Relaxed structures from a DFT study of these cases:
- a layer of atomic H on the Ru/Si-terminated CsCl-type RuSi(110) surface; 9.6 H atoms/nm²
- subsurface interstitial H under the Ru/Si-terminated CsCl-type RuSi(110) surface
- inward diffusion of H at the Ru/Si-terminated CsCl-type RuSi(110) surface
- outward diffusion of H at the Ru/Si-terminated CsCl-type RuSi(110) surface
- the transition state for diffusion of H into the Ru/Si-terminated CsCl-type RuSi(110) surface

They can include metastable forms, forms that only their symmetry keeps from distorting, and reference structures, such as a clean host or a free molecule. Many lattices were held, and may come from another functional. Learned potentials proposed many of the starting structures, and made any amorphous part.

A slab (7 H, 36 Ru and 36 Si atoms), relaxed in rev-vdW-DF2 with the first 24 atoms held:
79
Lattice="8.7915 0 0 -2.9305 8.2887 0 0 0 23.9" pbc="T T F"
Ru 4.396 0 5.5
Si 1.954 0.691 5.5
Ru -0.488 1.381 5.5
Si 5.861 2.072 5.5
Ru 3.419 2.763 5.5
Si 0.977 3.454 5.5
Ru -1.465 4.144 5.5
Si 4.884 4.835 5.5
Ru 2.442 5.526 5.5
Si 0 6.216 5.5
Ru -2.442 6.907 5.5
Si 3.907 7.598 5.5
Si 0 0 7.572
Ru 6.349 0.691 7.572
Si 3.907 1.381 7.572
Ru 1.465 2.072 7.572
Si -0.977 2.763 7.572
Ru 5.373 3.454 7.572
Si 2.93 4.144 7.572
Ru 0.488 4.835 7.572
Si -1.954 5.526 7.572
Ru 4.396 6.216 7.572
Si 1.954 6.907 7.572
Ru -0.489 7.598 7.572
Si 1.955 0.699 9.643
Ru -0.472 1.386 9.627
Si 5.859 2.085 9.629
Ru 3.424 2.767 9.642
Si 0.977 3.45 9.648
Ru 7.322 4.145 9.648
Ru 2.434 5.521 9.645
Si 0.001 6.213 9.645
Ru -2.44 6.904 9.648
Si 3.914 7.583 9.627
Ru 1.455 8.285 9.635
Si 4.881 4.834 9.656
Ru 6.353 0.69 11.613
Si 3.905 1.392 11.733
Ru 1.479 2.079 11.71
Si -0.973 2.787 11.722
Ru 5.368 3.447 11.729
Si 2.928 4.145 11.742
Ru 0.472 4.833 11.732
Si 6.827 5.52 11.749
Ru 4.375 6.215 11.71
Si 1.955 6.901 11.723
Ru -0.489 7.597 11.732
Si -2.911 8.275 11.709
H 6.868 0.904 13.206
Ru 4.459 0.032 13.726
Si 1.983 0.647 13.846
Ru -0.415 1.398 13.782
Ru 3.405 2.782 13.813
Ru 7.292 4.128 13.822
Ru 2.414 5.518 13.79
Si -0.003 6.264 13.844
Ru 6.298 6.893 13.773
Si 0.96 3.461 13.896
Si 4.875 4.823 13.895
Si 3.894 7.466 13.945
Si 5.759 2.198 13.981
Ru 6.37 0.705 15.847
Ru -0.467 7.6 15.774
Si 3.905 1.361 15.945
Ru 1.492 2.042 15.868
Si -0.942 2.732 15.943
Ru 0.45 4.859 15.866
Ru 4.391 6.194 15.912
Si 0.005 0.016 15.986
Ru 5.343 3.463 16.003
Si 2.881 4.172 15.963
Si -1.954 5.545 15.954
Si 1.96 6.871 16.001
H 6.252 3.737 17.338
H 4.489 3.147 17.363
H 6.521 0.749 17.477
H 1.565 2.036 17.503
H 0.389 4.863 17.501
H 4.266 6.198 17.549

A slab (7 H, 36 Ru and 36 Si atoms), relaxed in rev-vdW-DF2 with the first 24 atoms held:
79
Lattice="8.7915 0 0 -2.9305 8.2887 0 0 0 23.9" pbc="T T F"
Ru 4.396 0 5.5
Si 1.954 0.691 5.5
Ru -0.488 1.381 5.5
Si 5.861 2.072 5.5
Ru 3.419 2.763 5.5
Si 0.977 3.454 5.5
Ru -1.465 4.144 5.5
Si 4.884 4.835 5.5
Ru 2.442 5.526 5.5
Si 0 6.216 5.5
Ru -2.442 6.907 5.5
Si 3.907 7.598 5.5
Si 0 0 7.572
Ru 6.349 0.691 7.572
Si 3.907 1.381 7.572
Ru 1.465 2.072 7.572
Si -0.977 2.763 7.572
Ru 5.373 3.454 7.572
Si 2.93 4.144 7.572
Ru 0.488 4.835 7.572
Si -1.954 5.526 7.572
Ru 4.396 6.216 7.572
Si 1.954 6.907 7.572
Ru -0.489 7.598 7.572
Ru 4.392 0.002 9.646
Si 1.95 0.69 9.644
Ru -0.481 1.389 9.642
Ru 3.422 2.755 9.637
Si 0.967 3.455 9.641
Ru -1.466 4.147 9.649
Si 4.885 4.837 9.638
Ru 2.435 5.523 9.639
Si -0.001 6.212 9.648
Ru -2.436 6.913 9.637
Si 3.898 7.615 9.625
Si 5.863 2.079 9.657
Ru 4.395 6.265 11.647
Ru 6.358 0.716 11.702
Ru 1.475 2.058 11.728
Si 7.814 2.762 11.745
Ru 5.37 3.48 11.72
Si 2.885 4.06 11.661
Ru 0.488 4.825 11.729
Si 6.838 5.52 11.744
Si 1.936 6.929 11.719
Ru -0.492 7.592 11.73
Si 5.857 8.288 11.731
Si 3.917 1.388 11.751
H 3.743 5.267 12.847
Ru 4.431 0.034 13.756
Ru -0.465 1.363 13.783
Ru 3.441 2.798 13.83
Ru -1.448 4.11 13.815
Ru 2.388 5.554 13.815
Ru 6.301 6.865 13.75
Si 1.962 0.641 13.851
Si 5.872 2.069 13.887
Si 0.992 3.443 13.9
Si -0.026 6.257 13.851
Si 3.918 7.613 13.894
Si 5.016 4.737 14.045
Ru -0.489 7.593 15.785
Ru 6.354 0.669 15.873
Si 3.913 1.357 15.943
Ru 1.496 2.038 15.867
Ru 0.472 4.861 15.873
Ru 4.405 6.188 15.881
Si -0.005 0.028 15.989
Si -0.927 2.71 15.952
Ru 5.417 3.409 16.012
Si 2.901 4.17 15.955
Si -1.931 5.54 15.973
Si 1.966 6.871 16.001
H 4.509 3.127 17.347
H 6.281 3.703 17.37
H 6.488 0.687 17.507
H 1.562 2.025 17.502
H 0.393 4.861 17.506
H 4.214 6.131 17.509

A slab (7 H, 36 Ru and 36 Si atoms), relaxed in rev-vdW-DF2 with the first 24 atoms held:
79
Lattice="8.7915 0 0 -2.9305 8.2887 0 0 0 23.9" pbc="T T F"
Ru 4.396 0 5.5
Si 1.954 0.691 5.5
Ru -0.488 1.381 5.5
Si 5.861 2.072 5.5
Ru 3.419 2.763 5.5
Si 0.977 3.454 5.5
Ru -1.465 4.144 5.5
Si 4.884 4.835 5.5
Ru 2.442 5.526 5.5
Si 0 6.216 5.5
Ru -2.442 6.907 5.5
Si 3.907 7.598 5.5
Si 0 0 7.572
Ru 6.349 0.691 7.572
Si 3.907 1.381 7.572
Ru 1.465 2.072 7.572
Si -0.977 2.763 7.572
Ru 5.373 3.454 7.572
Si 2.93 4.144 7.572
Ru 0.488 4.835 7.572
Si -1.954 5.526 7.572
Ru 4.396 6.216 7.572
Si 1.954 6.907 7.572
Ru -0.489 7.598 7.572
Si 1.954 0.694 9.643
Ru -0.478 1.386 9.635
Si 5.866 2.062 9.633
Ru 3.421 2.764 9.647
Si 0.971 3.451 9.637
Ru -1.463 4.147 9.642
Si 4.886 4.837 9.62
Ru 2.431 5.523 9.642
Si -0.003 6.21 9.642
Ru -2.435 6.911 9.635
Si 3.902 7.61 9.626
Ru 1.457 8.287 9.643
Ru 6.365 0.697 11.688
Si 3.917 1.378 11.741
Ru 1.472 2.063 11.722
Si -0.973 2.753 11.743
Ru 5.404 3.417 11.692
Si 2.83 4.109 11.714
Ru 0.468 4.828 11.73
Si -1.938 5.534 11.743
Ru 4.381 6.266 11.662
Si 1.952 6.915 11.727
Ru -0.492 7.593 11.727
Si 5.856 8.285 11.729
H 4.552 4.727 12.34
Ru 4.439 0.012 13.749
Si 1.966 0.642 13.844
Ru -0.467 1.37 13.774
Ru 3.464 2.768 13.805
Ru 7.304 4.12 13.812
Ru 2.456 5.535 13.769
Si 0.001 6.253 13.843
Ru 6.296 6.877 13.76
Si 5.875 2.075 13.889
Si 0.99 3.447 13.885
Si 3.914 7.59 13.872
Si 4.927 4.802 14.112
Ru 0.482 4.859 15.846
Ru -0.483 7.591 15.777
Ru 6.355 0.682 15.857
Si 3.914 1.357 15.933
Ru 1.498 2.041 15.85
Si -0.929 2.715 15.935
Si 2.9 4.176 15.943
Ru 4.398 6.227 15.925
Si -0.003 0.038 15.989
Ru 5.397 3.42 16.02
Si -1.93 5.539 15.957
Si 1.963 6.879 15.984
H 4.53 3.109 17.373
H 6.267 3.722 17.372
H 6.458 0.71 17.492
H 1.578 2.039 17.485
H 0.417 4.864 17.481
H 4.267 6.184 17.559

A slab (7 H, 36 Ru and 36 Si atoms), relaxed in rev-vdW-DF2 with the first 24 atoms held:
79
Lattice="8.7915 0 0 -2.9305 8.2887 0 0 0 23.9" pbc="T T F"
Ru 4.396 0 5.5
Si 1.954 0.691 5.5
Ru -0.488 1.381 5.5
Si 5.861 2.072 5.5
Ru 3.419 2.763 5.5
Si 0.977 3.454 5.5
Ru -1.465 4.144 5.5
Si 4.884 4.835 5.5
Ru 2.442 5.526 5.5
Si 0 6.216 5.5
Ru -2.442 6.907 5.5
Si 3.907 7.598 5.5
Si 0 0 7.572
Ru 6.349 0.691 7.572
Si 3.907 1.381 7.572
Ru 1.465 2.072 7.572
Si -0.977 2.763 7.572
Ru 5.373 3.454 7.572
Si 2.93 4.144 7.572
Ru 0.488 4.835 7.572
Si -1.954 5.526 7.572
Ru 4.396 6.216 7.572
Si 1.954 6.907 7.572
Ru -0.489 7.598 7.572
Ru 4.402 0.004 9.634
Si 1.956 0.694 9.641
Ru -0.483 1.383 9.64
Si 5.863 2.071 9.647
Ru 3.422 2.764 9.648
Si 0.975 3.453 9.645
Ru 7.324 4.142 9.645
Si 4.88 4.835 9.643
Ru 2.424 5.518 9.63
Si 0.001 6.212 9.641
Ru -2.439 6.907 9.633
Si 3.906 7.596 9.642
Si 8.786 0.002 11.707
Ru 6.362 0.693 11.703
Si 3.912 1.383 11.731
Ru 1.47 2.074 11.724
Si 7.815 2.756 11.745
Ru 5.381 3.454 11.724
Si 2.935 4.146 11.73
Ru 0.476 4.828 11.727
Si 6.835 5.514 11.712
Ru 4.369 6.205 11.67
Si 1.958 6.91 11.71
Ru -0.474 7.603 11.696
Ru 4.413 0.007 13.747
Ru 6.305 6.884 13.653
Si 1.942 0.662 13.819
Ru 8.302 1.374 13.789
Ru 3.441 2.776 13.8
Ru 7.315 4.143 13.825
Ru 2.446 5.539 13.765
Si -0.015 6.247 13.817
Si 5.853 2.083 13.865
Si 0.986 3.454 13.868
Si 4.894 4.828 13.864
Si 3.917 7.605 13.854
H -2.196 7.09 15.415
Ru 4.451 6.236 15.841
Ru -0.529 7.591 15.754
Ru 6.296 0.685 15.859
Si 3.872 1.346 15.897
Ru 1.497 2.063 15.858
Si -0.946 2.751 15.876
Ru 5.348 3.447 15.95
Si 2.93 4.219 15.891
Ru 0.508 4.873 15.856
Si 1.97 6.884 15.93
Si -1.878 5.321 16.082
Si 8.656 0.318 16.225
H 4.425 3.094 17.257
H 6.145 3.745 17.357
H 6.124 0.639 17.488
H 1.829 2.192 17.454
H 0.617 4.913 17.486
H 4.242 6.173 17.466
